Relaxed crystal structures

NaUO2Cl2 (Amm2), relaxed in r2SCAN:
{"group": "Amm2", "cell": {"a": 4.114, "b": 4.133, "c": 16.728}, "sites": [["Na", "2a", 0, 0, 0], ["U", "2b", 0.5, 0, 0.2738], ["O", "2a", 0, 0, 0.2775], ["O", "2b", 0.5, 0, 0.7782], ["Cl", "2b", 0.5, 0, 0.1129], ["Cl", "2b", 0.5, 0, 0.439]]}

NaU2Cl6 (P-3), relaxed in r2SCAN:
{"group": "P-3", "cell": {"a": 7.609, "c": 4.374}, "sites": [["Na", "1a", 0, 0, 0], ["U", "2d", "1/3", "2/3", 0.2575], ["Cl", "6g", 0.3836, 0.3002, 0.248]]}
